Relaxed structures from a DFT study of interstitial H near the interface of nitrided SiO2 on the polar faces of 4H-SiC

They can include metastable forms and reference structures, such as a clean host or a free molecule. Learned potentials proposed many of the starting structures, and made any amorphous part.

A periodic cell (C166H7N26O124Si244, net moment 1 μB), relaxed in HSE06:
567
Lattice="10.6704 11.089 0 -11.524 11.089 0 -0.4669 -0.38 26.8402" pbc="T T T"
Si 2.044 8.487 0.356
C 0.154 7.93 0.589
C -3.528 11.773 0.561
C 7.564 11.773 0.561
C -4.753 6.503 0.745
C -9.491 13.14 0.731
C 1.619 13.115 0.72
C 2.859 18.363 0.713
C -0.227 19.015 0.691
C -0.964 2.925 0.831
C -1.386 14.011 0.82
C -5.199 17.609 0.809
C 1.228 5.049 0.882
N -2.714 8.771 0.918
N 8.38 8.77 0.925
N 5.418 9.536 0.923
N -5.684 9.553 0.896
N 2.451 10.178 0.865
N -0.544 10.95 0.913
C 0.793 16.127 0.881
N -0.974 22.043 0.928
N -1.84 5.802 1.04
N -8.641 10.235 0.971
N 4.585 12.433 0.955
N -6.512 12.455 0.954
N -4.423 14.686 1.001
N 6.675 14.678 1
N 3.774 15.35 1
N -7.325 15.366 1.014
N -2.276 16.898 1.038
C 3.284 7.337 1.118
Si -6.065 7.839 1.296
Si -1.039 9.271 1.319
Si -3.985 9.991 1.279
Si 7.113 9.99 1.292
Si -1.785 12.206 1.325
Si 9.308 12.207 1.332
Si -1.472 20.36 1.325
Si 0.771 3.322 1.449
Si -3.043 7.058 1.415
Si 5.045 7.851 1.416
Si -6.951 10.744 1.39
Si 4.139 10.712 1.377
Si -9.941 11.399 1.384
Si 1.164 11.359 1.354
Si -4.836 12.978 1.374
Si 6.26 12.971 1.376
Si -7.759 13.667 1.392
Si 3.343 13.651 1.385
Si 0.351 14.396 1.438
Si 5.422 15.851 1.447
Si 2.525 16.585 1.444
Si -3.474 18.153 1.443
Si 1.567 19.623 1.352
Si -2.316 4.122 1.462
Si 2.95 5.503 1.471
Si -0.141 6.249 1.464
Si -2.742 15.21 1.457
Si -5.675 15.856 1.472
Si -0.583 17.32 1.485
H 2.967 7.618 2.139
C -6.097 7.759 3.211
C -0.955 9.225 3.226
C -3.958 10.016 3.204
C 7.144 10.017 3.219
C 1.174 11.442 3.247
C -1.828 12.205 3.227
C 9.265 12.21 3.234
C 1.57 19.573 3.246
C -1.388 20.314 3.234
C 0.757 3.322 3.314
C -2.258 4.074 3.324
C 2.894 5.527 3.348
C -0.102 6.282 3.324
C -3.11 7.044 3.292
C 5.054 7.773 3.311
C -6.947 10.719 3.272
C 4.144 10.714 3.267
C -9.937 11.456 3.271
C -4.803 12.931 3.262
C 6.293 12.932 3.263
C -7.801 13.663 3.285
C 3.296 13.662 3.278
C 0.332 14.404 3.304
C -2.682 15.161 3.321
C -5.656 15.905 3.335
C 5.438 15.907 3.314
C 2.464 16.637 3.31
C -0.535 17.36 3.335
C -3.526 18.132 3.314
C 2.034 8.483 3.555
Si 0.307 1.594 3.902
Si 2.465 3.805 3.948
Si -0.541 4.552 3.933
Si -3.533 5.318 3.935
Si -1.396 7.525 3.917
Si -4.391 8.284 3.871
Si 6.739 8.288 3.924
Si -7.381 8.991 3.876
Si 0.725 9.737 3.905
Si -2.249 10.472 3.859
Si 8.85 10.477 3.869
Si -5.239 11.216 3.895
Si 5.859 11.218 3.895
Si -8.228 11.943 3.911
Si 2.871 11.942 3.909
Si -0.111 12.674 3.887
Si -3.106 13.426 3.905
Si 7.989 13.429 3.908
Si -6.087 14.164 3.92
Si 5.009 14.167 3.91
Si 2.037 14.903 3.925
Si -0.965 15.633 3.935
Si -3.954 16.404 3.948
Si 4.165 17.139 3.916
Si 1.173 17.861 3.921
Si -1.818 18.612 3.927
Si 0.303 20.816 3.891
Si 4.6 6.049 3.955
Si 1.597 6.735 3.976
Si 3.769 9.007 3.955
C 0.307 1.597 5.792
C 2.456 3.815 5.826
C -0.541 4.56 5.813
C -3.533 5.315 5.813
C 4.59 6.051 5.834
C -1.4 7.526 5.804
C -4.396 8.272 5.778
C 6.722 8.274 5.819
C -7.38 8.992 5.782
C 3.74 9.001 5.845
C 0.728 9.733 5.808
C -2.254 10.467 5.763
C 8.847 10.471 5.772
C -5.241 11.216 5.793
C 5.857 11.216 5.797
C -8.226 11.95 5.802
C 2.872 11.949 5.802
C -0.115 12.682 5.78
C -3.103 13.427 5.795
C 7.993 13.429 5.798
C -6.083 14.171 5.807
C 5.013 14.172 5.798
C 2.029 14.911 5.806
C -0.965 15.645 5.812
C -3.957 16.403 5.825
C 4.161 17.142 5.801
C 1.17 17.868 5.808
C -1.823 18.615 5.811
C 0.308 20.815 5.786
C 1.593 6.762 5.856
Si 0.742 3.324 6.422
Si -2.257 4.074 6.412
Si 2.888 5.541 6.448
Si -0.127 6.289 6.434
Si -3.112 7.04 6.423
Si -6.096 7.773 6.421
Si 2.017 8.502 6.443
Si -0.976 9.247 6.425
Si -3.962 9.987 6.411
Si 7.142 9.993 6.429
Si -6.949 10.716 6.42
Si 4.156 10.727 6.445
Si -9.935 11.449 6.408
Si 1.163 11.452 6.414
Si -1.824 12.186 6.397
Si 9.271 12.189 6.405
Si -4.808 12.936 6.426
Si 6.288 12.939 6.425
Si -7.787 13.674 6.428
Si 3.309 13.679 6.417
Si 0.318 14.411 6.412
Si -2.681 15.16 6.416
Si -5.661 15.899 6.443
Si 5.432 15.903 6.426
Si 2.458 16.641 6.419
Si -0.544 17.381 6.418
Si -3.527 18.126 6.444
Si 1.588 19.591 6.428
Si -1.397 20.337 6.423
Si 5.018 7.771 6.456
C -1.401 1.097 8.282
C 0.741 3.33 8.301
C -2.264 4.082 8.283
C -5.244 4.814 8.312
C 2.887 5.551 8.319
C -0.131 6.3 8.304
C -3.111 7.038 8.314
C -6.1 7.77 8.311
C 5.004 7.768 8.339
C -9.086 8.504 8.324
C 2.012 8.503 8.339
C -0.974 9.252 8.316
C -3.965 9.987 8.303
C 7.134 9.991 8.319
C -6.952 10.718 8.315
C 4.148 10.725 8.334
C -9.934 11.446 8.286
C 1.165 11.447 8.29
C -1.826 12.184 8.276
C -4.81 12.942 8.314
C 6.285 12.945 8.313
C -7.782 13.683 8.303
C 3.313 13.685 8.295
C 0.316 14.416 8.293
C -2.689 15.169 8.287
C -5.667 15.9 8.328
C 2.458 16.643 8.296
C -0.553 17.389 8.293
C -3.532 18.124 8.331
C -1.398 20.342 8.315
Si -0.999 2.831 8.87
Si -3.96 3.587 8.936
Si 1.169 5.088 8.9
Si -1.826 5.797 8.938
Si -4.82 6.54 8.941
Si -2.681 8.765 8.942
Si -5.672 9.488 8.946
Si -11.634 10.977 8.94
Si -0.537 10.977 8.939
Si -3.53 11.71 8.935
Si 7.567 11.714 8.942
Si -6.52 12.446 8.944
Si 4.578 12.452 8.949
Si -9.483 13.16 8.893
Si 1.616 13.161 8.891
Si -1.424 13.917 8.867
Si -4.384 14.672 8.944
Si 3.723 15.409 8.948
Si 0.744 16.177 8.889
Si -2.247 16.884 8.941
Si -3.104 19.855 8.95
Si -7.804 7.272 8.955
Si 3.295 7.271 8.974
Si 0.297 8.015 8.961
Si 5.428 9.49 8.963
Si -8.662 10.228 8.957
Si 2.436 10.229 8.966
Si -7.371 15.406 8.964
Si -5.242 17.625 8.962
Si -0.129 19.103 8.955
C -1.008 2.831 10.716
C 1.623 13.153 10.749
C -1.435 13.919 10.714
C 0.742 16.192 10.747
C -3.954 3.594 10.827
C 1.169 5.104 10.758
C -1.823 5.797 10.835
C -4.82 6.541 10.833
C -2.681 8.776 10.832
C -5.68 9.48 10.843
C -11.629 10.988 10.842
C -0.531 10.989 10.841
C -3.531 11.718 10.831
C 7.566 11.72 10.835
C -6.528 12.449 10.837
C 4.57 12.453 10.839
C -9.474 13.151 10.752
C -4.38 14.681 10.835
C -2.247 16.884 10.839
C -3.105 19.865 10.84
C -7.815 7.265 10.858
C 3.283 7.266 10.876
C 0.281 8.014 10.866
C 5.418 9.481 10.859
C -8.671 10.224 10.866
C 2.427 10.226 10.873
C -7.372 15.412 10.868
C 3.723 15.414 10.853
C -5.244 17.629 10.853
C -0.144 19.101 10.861
Si 0.736 3.33 11.146
Si 0.308 14.419 11.141
Si -1.384 1.141 11.437
Si -2.228 4.06 11.436
Si -3.106 7.044 11.429
Si -1.812 12.229 11.435
Si -4.821 12.957 11.44
Si 6.277 12.961 11.439
Si -2.653 15.149 11.439
Si -3.529 18.133 11.441
Si -5.229 4.819 11.469
Si 2.847 5.537 11.498
Si -0.118 6.272 11.491
Si -6.109 7.748 11.485
Si 4.989 7.749 11.504
Si -9.11 8.489 11.484
Si 1.986 8.493 11.492
Si -0.979 9.28 11.473
Si -3.976 9.996 11.451
Si 7.123 9.997 11.459
Si -6.955 10.721 11.46
Si 4.142 10.724 11.468
Si -9.931 11.48 11.504
Si 1.166 11.483 11.505
Si -7.816 13.684 11.466
Si 3.28 13.687 11.461
Si -5.654 15.906 11.486
Si 2.419 16.626 11.483
Si -0.544 17.36 11.489
Si -1.402 20.366 11.477
C 0.736 3.327 12.868
C 0.306 14.417 12.864
C -1.368 1.171 13.333
C -3.099 7.058 13.289
C -3.991 10.009 13.335
C 7.11 10.01 13.342
C -6.963 10.709 13.349
C -1.797 12.261 13.332
C -4.841 12.973 13.307
C 6.259 12.975 13.305
C -3.523 18.149 13.303
C -2.192 4.049 13.35
C -5.192 4.832 13.378
C 2.822 5.502 13.433
C -0.127 6.251 13.441
C -6.128 7.721 13.401
C 4.967 7.723 13.425
C -9.129 8.479 13.368
C 1.964 8.488 13.375
C -0.99 9.316 13.378
C 4.136 10.713 13.356
C -7.836 13.7 13.372
C 3.261 13.702 13.365
C -2.62 15.139 13.355
C -5.617 15.92 13.398
C 2.394 16.589 13.415
C -0.556 17.339 13.44
C -1.409 20.401 13.384
C -9.932 11.504 13.49
C 1.165 11.509 13.491
Si 0.359 1.839 13.891
Si -2.689 2.359 13.917
Si 2.21 3.736 13.885
Si -0.373 4.382 13.893
Si -3.435 5.331 13.909
Si -1.421 7.583 13.94
Si -7.414 8.978 13.922
Si 3.678 8.985 13.936
Si -2.3 10.558 13.941
Si 8.804 10.555 13.942
Si -5.273 11.25 13.938
Si 5.828 11.254 13.941
Si -0.069 12.93 13.888
Si -3.118 13.448 13.917
Si 1.784 14.825 13.876
Si -0.8 15.47 13.893
Si -3.858 16.422 13.923
Si -6.549 5.964 14.03
Si -4.399 8.262 13.958
Si 6.701 8.265 13.971
Si -8.191 11.977 14.002
Si 2.908 11.981 14.005
Si -6.102 14.216 13.99
Si 4.995 14.22 13.976
Si -1.845 18.673 13.955
Si 4.55 5.961 14.056
Si 1.566 6.74 14.084
Si -10.375 9.74 14.064
Si 0.709 9.749 14.062
Si 1.137 17.816 14.079
C 0.732 3.3 15.181
C 0.31 14.39 15.176
H -4.389 8.255 15.438
O -3.148 5.455 15.521
H 6.719 8.263 15.451
O -7.608 8.927 15.544
O -3.566 16.55 15.535
O -2.705 2.196 15.555
N -1.601 7.783 15.645
O 3.466 8.954 15.557
O 8.549 10.743 15.574
O -2.561 10.752 15.573
O -7.889 12.06 15.624
O 3.217 12.072 15.628
O -3.141 13.289 15.555
O 4.54 5.675 15.693
N -5.234 11.506 15.678
N 5.872 11.513 15.681
N 4.948 14.208 15.733
O 4.106 16.777 15.665
N -2.016 18.874 15.667
N 0.709 9.446 15.808
N -6.153 14.197 15.752
N 0.319 20.511 15.807
N 1.623 6.82 15.862
N 1.198 17.876 15.86
Si -3.617 11.858 16.18
Si 7.495 11.851 16.178
H 0.715 3.273 16.269
Si -8.964 8.425 16.279
Si 2.105 8.468 16.294
Si -6.475 12.559 16.285
Si 4.635 12.575 16.281
H 0.296 14.362 16.264
Si -2.127 6.336 16.41
Si -2.535 17.419 16.427
O -0.758 5.464 16.69
Si -0.648 8.785 16.678
Si -6.513 15.59 16.731
Si 4.571 15.602 16.7
O -1.17 16.537 16.692
Si -1.037 19.872 16.691
Si 0.591 6.279 17.16
Si 0.173 17.349 17.179
O -4.998 5.207 17.667
O -2.913 6.822 17.704
O 0.015 7.706 17.707
O -5.409 16.29 17.7
O -3.299 17.868 17.748
O -0.404 18.777 17.718
O -8.51 8.403 17.807
O 2.54 8.522 17.826
O -1.406 9.672 17.802
O -3.654 11.999 17.756
O 7.482 11.962 17.753
O -7.596 15.026 17.839
O 3.476 15.047 17.798
O -1.711 20.81 17.818
O -6.631 12.606 17.901
O 4.496 12.648 17.898
Si -4.247 6.375 18.481
Si -4.653 17.46 18.512
O 1.147 5.671 18.576
O 0.684 16.754 18.624
O -5.164 7.693 18.698
O 5.974 7.709 18.686
O -0.088 11.686 18.655
Si -7.543 13.674 18.741
Si 3.572 13.715 18.726
O 0.227 0.712 18.857
O -9.033 13.085 18.913
O 2.099 13.09 18.906
Si -1.095 10.505 19.143
Si 9.998 10.495 19.218
Si -8.657 8.872 19.328
O -5.035 10.349 19.333
O -9.092 10.427 19.295
O 5.987 10.375 19.316
Si -3.911 11.523 19.266
Si 7.18 11.481 19.251
Si 2.457 8.88 19.383
O 2.101 10.456 19.493
Si -9.827 11.85 19.539
Si 1.284 11.858 19.502
Si -5.581 8.863 19.739
Si 5.534 8.861 19.737
O 8.533 10.793 19.745
O -2.485 10.981 19.747
O -3.665 5.781 19.851
O -4.113 16.91 19.922
Si 0.658 6.384 19.987
O -7.176 8.846 19.963
O 3.947 8.752 19.984
Si 0.215 17.494 20.032
O -0.981 6.262 20.055
O 1.422 7.834 20.084
O 7.025 12.845 20.096
O -4.159 12.86 20.135
O 0.979 18.95 20.075
O -6.944 13.856 20.221
O 4.175 13.964 20.195
O -1.423 17.336 20.17
O -0.404 9.869 20.5
O -0.822 20.956 20.577
Si -2.298 5.52 20.668
O -2.109 3.9 20.782
Si -2.773 16.642 20.784
O -2.65 15.015 20.913
O 0.824 12.107 21.048
O 6.243 8.504 21.139
O -10.06 11.973 21.149
O -4.935 8.457 21.155
Si -3.151 2.753 21.278
O 1.108 5.6 21.34
Si -3.666 13.825 21.351
O 0.737 16.786 21.395
Si 0.141 10.795 21.737
Si -6.454 13.707 21.748
Si 4.756 13.848 21.695
Si -10.882 10.734 21.827
O 6.176 14.627 21.766
O -5.044 14.495 21.905
O -2.598 6.127 22.121
O -3.498 10.407 22.116
O 7.695 10.434 22.142
O 5.2 12.344 22.117
O -6.124 12.183 22.203
O -3.084 17.264 22.235
O -2.475 1.892 22.48
Si -4.494 9.205 22.5
Si 6.633 9.281 22.484
O -2.957 12.931 22.503
O 1.285 10.117 22.65
O -1.041 11.183 22.74
O -7.617 14.231 22.724
O 3.642 14.336 22.744
O -0.542 0.174 22.767
O -9.853 9.948 22.801
Si 1.25 5.861 22.924
Si -2.6 11.425 22.978
Si 8.562 11.485 22.991
Si 0.829 16.867 22.998
O 2.235 7.129 23.138
O 5.346 9.973 23.158
O -5.753 9.831 23.285
Si -3.455 6.562 23.39
O -3.743 8.142 23.415
O 7.278 8.228 23.491
Si 4.909 11.491 23.454
O 1.396 15.447 23.486
Si -3.895 17.751 23.526
O 1.875 17.996 23.482
O 1.915 4.569 23.605
O -4.843 5.753 23.583
Si -6.249 11.332 23.574
O 3.319 11.679 23.595
O -0.13 6.132 23.718
O -5.285 16.938 23.719
O -0.566 17.182 23.744
Si 2.162 10.616 23.913
O -7.805 11.286 23.921
Si 3.166 3.673 24.044
Si 2.764 14.796 24.016
Si -9.086 10.357 24.174
O 3.042 9.372 24.383
Si 2.798 7.805 24.482
O -2.946 11.082 24.539
O 8.182 11.151 24.547
O -2.586 6.292 24.687
O -6.555 7.364 24.735
Si -5.847 5.908 24.829
Si -8.155 7.522 24.82
O -5.397 11.966 24.816
O 5.699 12.002 24.794
O 3.71 15.834 24.81
O -2.943 17.599 24.806
O 4.254 4.526 24.876
Si 5.163 5.851 24.917
O 4.194 7.136 24.893
O -8.602 9.044 24.946
Si -1.07 5.984 25.032
O 1.222 11.271 25.05
O -8.974 13.63 25.013
O 2.227 13.692 25.073
Si -1.448 17.124 25.102
O -0.098 2.098 25.24
O -10.034 11.206 25.154
O -0.457 13.237 25.237
O -2.847 2.381 25.392
O -3.231 13.423 25.368
O -1.069 4.423 25.47
Si -3.924 11.937 25.524
Si 7.162 11.966 25.523
O -1.566 15.543 25.484
O 1.676 7.728 25.624
Si 1.392 1.636 25.695
Si 1.041 12.76 25.678
Si -1.776 13.98 25.843
Si -1.373 2.888 25.855
O -0.719 7.132 26.115
O -0.766 18.213 26.136
O -4.995 5.881 26.196
O 2.072 17.799 26.158
O -5.471 17.057 26.25
H 0.802 4.667 26.631
H 0.365 15.763 26.632
